Relaxed structures: Ni3Sn2 with Au on 3 of 12 Ni sites and Zn on 4 of 8 Sn sites

The cell and atoms relaxed within their starting symmetry. The learned potential PET-MAD chose the sites of any additives.

The crystal (Au3Ni9Sn4Zn4), relaxed in r2SCAN:
20
Lattice="5.2091 0.0266 0.0142 0.0367 7.0796 -0.0599 0.0223 -0.0687 8.0796" pbc="T T T"
Au 0.044 1.717 0.839
Zn 1.637 6.619 0.798
Ni 1.33 4.242 0.949
Ni 2.609 1.895 1.022
Sn 3.895 4.339 1.119
Sn 3.836 0.512 2.844
Ni 1.257 0.56 3.024
Ni 2.556 5.39 3.015
Ni 0.066 5.319 3.05
Sn 1.399 3.087 3.203
Sn 3.806 3.998 4.837
Ni 2.663 1.655 5.015
Ni 3.962 6.428 5.044
Zn 1.482 6.362 5.081
Au 0.061 1.564 5.209
Zn 1.484 2.828 6.968
Ni 2.702 5.193 7.021
Au 0.126 5.319 7.008
Ni 3.9 2.839 7.076
Zn 3.447 0.456 7.19
